Relaxed structures from a DFT study of the ligand transfer F* + SiCl4 → Cl* + SiFCl3, which hands Cl to a top Hf atom (originally bonded to 5 F and 3 O) on fluorinated monoclinic HfO2(-111), with 18.3 F per nm²

They can include metastable forms and reference structures, such as a clean host or a free molecule. Learned potentials proposed many of the starting structures, and made any amorphous part.

A slab (Cl4F48Hf36O48Si), relaxed in r2SCAN+rVV10 with the first 48 atoms held:
137
Lattice="11.8704 0 0 -4.9449 11.0328 0 0 0 27.5" pbc="T T F"
F 9.338 1.95 6.002
F 3.736 5.632 6
F -1.868 9.308 6
F 6.496 1.331 6.55
F 0.893 5.012 6.549
F 7.156 8.689 6.55
F 2.478 2.904 6.79
F 8.741 6.584 6.793
F 3.136 10.257 6.793
F -0.059 2.375 6.91
F 6.208 6.051 6.912
F 0.603 9.726 6.913
F 7.902 3.656 7.112
F 2.297 7.333 7.113
F -3.308 11.009 7.113
F 10.588 0.273 7.436
F 4.982 3.952 7.436
F -0.624 7.63 7.437
O 4.238 0.622 7.831
Hf 9.644 2.478 7.787
O -1.368 4.301 7.831
Hf 4.039 6.155 7.787
O 4.898 7.978 7.832
Hf -1.566 9.832 7.786
Hf 6.326 0.195 8.047
Hf 0.721 3.875 8.045
Hf 6.986 7.552 8.046
Hf 3.796 2.488 8.232
Hf -1.809 6.166 8.234
Hf 4.457 9.844 8.233
F 8.348 0.873 8.5
F 2.743 4.551 8.499
F -2.862 8.229 8.502
Hf 0.484 0.349 8.714
Hf 6.749 4.027 8.713
Hf 1.143 7.705 8.713
F 1.806 2.053 8.871
O 5.873 2.157 8.941
F 8.072 5.729 8.873
O 0.267 5.835 8.941
F 2.467 9.407 8.875
O 6.533 9.512 8.942
O -0.677 2.062 9.205
O 5.588 5.74 9.205
O -0.017 9.419 9.206
O 8.494 3.226 9.455
O 2.889 6.904 9.455
O -2.716 10.583 9.456
O 3.811 2.912 10.171
O -1.794 6.592 10.171
O 4.472 10.267 10.173
O 6.603 0.204 10.483
O 0.995 3.879 10.478
O 7.26 7.558 10.478
O 0.211 0.251 10.816
O 6.477 3.927 10.816
O 0.87 7.606 10.815
Hf 5.502 1.973 11.09
Hf -0.102 5.65 11.088
Hf 6.165 9.326 11.09
O 4.211 0.42 11.268
Hf -0.293 2.311 11.298
O -1.396 4.097 11.266
Hf 5.972 5.988 11.296
O 4.871 7.774 11.272
Hf 0.369 9.666 11.298
O 9.63 1.684 11.537
Hf 8.531 3.472 11.512
O 4.025 5.361 11.533
Hf 2.923 7.146 11.513
O -1.578 9.04 11.536
Hf -2.68 10.826 11.515
Hf 8.345 0.128 11.718
Hf 2.736 3.808 11.716
Hf -2.867 7.487 11.715
O 1.761 1.852 11.988
O 8.024 5.531 11.984
O 2.422 9.202 11.988
O 7.245 1.903 12.341
O 1.637 5.58 12.331
O -3.965 9.259 12.332
O 4.432 2.868 12.638
O -1.175 6.539 12.638
O 5.093 10.216 12.643
O -0.257 2.565 13.351
O 5.996 6.222 13.352
O 0.4 9.91 13.352
O 2.652 0.052 13.608
O 8.912 3.733 13.605
O 3.305 7.394 13.61
F 0.17 0.059 13.927
O 2.368 3.624 13.856
F 6.435 3.729 13.94
O -3.239 7.297 13.853
F 0.827 7.404 13.937
O 3.027 10.966 13.85
Hf 1.491 1.761 14.087
Hf 7.753 5.439 14.083
Hf 2.15 9.11 14.088
F 5.489 1.22 14.307
F -0.112 4.896 14.318
F 6.16 8.558 14.304
Hf 4.444 3.285 14.577
Hf -1.163 6.96 14.575
Hf 5.111 10.637 14.577
Hf 7.524 1.901 14.731
Hf 1.914 5.58 14.763
Hf -3.69 9.254 14.764
O 9.609 1.478 14.917
Hf -1.414 3.303 15.036
O 4.002 5.153 14.977
Hf 4.855 6.978 15.038
O -1.599 8.83 14.961
Hf -0.749 10.656 15.036
F 3.247 1.833 15.382
F -2.358 5.502 15.379
F 3.92 9.174 15.37
F 0.326 2.108 15.692
F 6.604 5.801 15.692
F 0.987 9.465 15.689
F 8.324 3.362 15.909
F 2.706 7.068 15.914
F -2.882 10.738 15.911
F 5.771 2.865 16.013
F 0.168 6.543 16.015
F 6.48 10.189 15.986
F 7.34 0.736 16.212
F 8.036 8.092 16.249
F 1.746 4.428 16.251
F 4.522 0.156 16.818
F -1.095 3.823 16.82
F 5.173 7.505 16.821
Cl 9.917 0.804 18.19
Cl 2.71 9.44 18.488
Si 8.321 0.146 19.273
Cl 6.872 1.546 19.259
Cl 3.997 10.859 21.169

A slab (Cl4F48Hf36O48Si), relaxed in r2SCAN+rVV10 with the first 48 atoms held:
137
Lattice="11.8704 0 0 -4.9449 11.0328 0 0 0 27.5" pbc="T T F"
F 9.338 1.95 6.002
F 3.736 5.632 6
F -1.868 9.308 6
F 6.496 1.331 6.55
F 0.893 5.012 6.549
F 7.156 8.689 6.55
F 2.478 2.904 6.79
F 8.741 6.584 6.793
F 3.136 10.257 6.793
F -0.059 2.375 6.91
F 6.208 6.051 6.912
F 0.603 9.726 6.913
F 7.902 3.656 7.112
F 2.297 7.333 7.113
F -3.308 11.009 7.113
F 10.588 0.273 7.436
F 4.982 3.952 7.436
F -0.624 7.63 7.437
O 4.238 0.622 7.831
Hf 9.644 2.478 7.787
O -1.368 4.301 7.831
Hf 4.039 6.155 7.787
O 4.898 7.978 7.832
Hf -1.566 9.832 7.786
Hf 6.326 0.195 8.047
Hf 0.721 3.875 8.045
Hf 6.986 7.552 8.046
Hf 3.796 2.488 8.232
Hf -1.809 6.166 8.234
Hf 4.457 9.844 8.233
F 8.348 0.873 8.5
F 2.743 4.551 8.499
F -2.862 8.229 8.502
Hf 0.484 0.349 8.714
Hf 6.749 4.027 8.713
Hf 1.143 7.705 8.713
F 1.806 2.053 8.871
O 5.873 2.157 8.941
F 8.072 5.729 8.873
O 0.267 5.835 8.941
F 2.467 9.407 8.875
O 6.533 9.512 8.942
O -0.677 2.062 9.205
O 5.588 5.74 9.205
O -0.017 9.419 9.206
O 8.494 3.226 9.455
O 2.889 6.904 9.455
O -2.716 10.583 9.456
O 3.811 2.912 10.171
O -1.794 6.592 10.171
O 4.472 10.267 10.173
O 6.603 0.204 10.483
O 0.995 3.879 10.478
O 7.261 7.557 10.479
O 0.211 0.251 10.816
O 6.477 3.927 10.816
O 0.87 7.606 10.815
Hf 5.501 1.973 11.09
Hf -0.102 5.65 11.089
Hf 6.165 9.326 11.09
O 4.211 0.42 11.269
Hf -0.293 2.311 11.298
O -1.396 4.097 11.266
Hf 5.971 5.988 11.296
O 4.871 7.774 11.271
Hf 0.369 9.666 11.299
O 9.63 1.684 11.537
Hf 8.531 3.471 11.511
O 4.024 5.361 11.532
Hf 2.923 7.147 11.513
O -1.578 9.04 11.537
Hf -2.68 10.826 11.515
Hf 8.345 0.127 11.717
Hf 2.737 3.809 11.716
Hf -2.866 7.487 11.715
O 1.76 1.852 11.988
O 8.024 5.53 11.984
O 2.421 9.202 11.987
O 7.245 1.902 12.341
O 1.637 5.58 12.332
O -3.965 9.258 12.331
O 4.431 2.868 12.638
O -1.175 6.538 12.638
O 5.093 10.215 12.643
O -0.258 2.566 13.351
O 5.996 6.221 13.351
O 0.401 9.911 13.351
O 2.651 0.053 13.608
O 8.91 3.73 13.606
O 3.306 7.396 13.609
O 3.028 10.966 13.849
F 0.17 0.059 13.926
O 2.366 3.624 13.858
F 6.435 3.727 13.943
O -3.24 7.297 13.854
F 0.827 7.403 13.939
Hf 1.489 1.761 14.086
Hf 7.753 5.439 14.082
Hf 2.15 9.11 14.088
F 5.487 1.222 14.308
F -0.112 4.896 14.32
F 6.159 8.557 14.305
Hf 4.443 3.284 14.578
Hf -1.164 6.959 14.576
Hf 5.112 10.635 14.578
Hf 7.526 1.9 14.727
Hf 1.914 5.579 14.763
Hf -3.688 9.253 14.765
O 9.611 1.475 14.917
Hf -1.414 3.301 15.038
O 4.001 5.153 14.976
Hf 4.854 6.977 15.038
O -1.597 8.83 14.956
Hf -0.749 10.657 15.038
F 3.245 1.831 15.383
F -2.36 5.5 15.379
F 3.919 9.176 15.373
F 0.326 2.107 15.692
F 6.604 5.802 15.691
F 0.985 9.464 15.688
F 8.327 3.355 15.911
F 2.706 7.067 15.913
F -2.876 10.734 15.914
F 5.766 2.87 16.017
F 0.165 6.547 16.017
F 6.485 10.189 15.985
F 7.333 0.736 16.208
F 1.745 4.431 16.253
F 8.04 8.092 16.251
F 4.525 0.155 16.819
F -1.089 3.828 16.819
F 5.172 7.504 16.821
Cl 9.879 0.737 18.182
Cl 2.632 9.416 18.491
Si 8.27 0.113 19.27
Cl 6.845 1.537 19.251
Cl 3.942 10.825 21.166
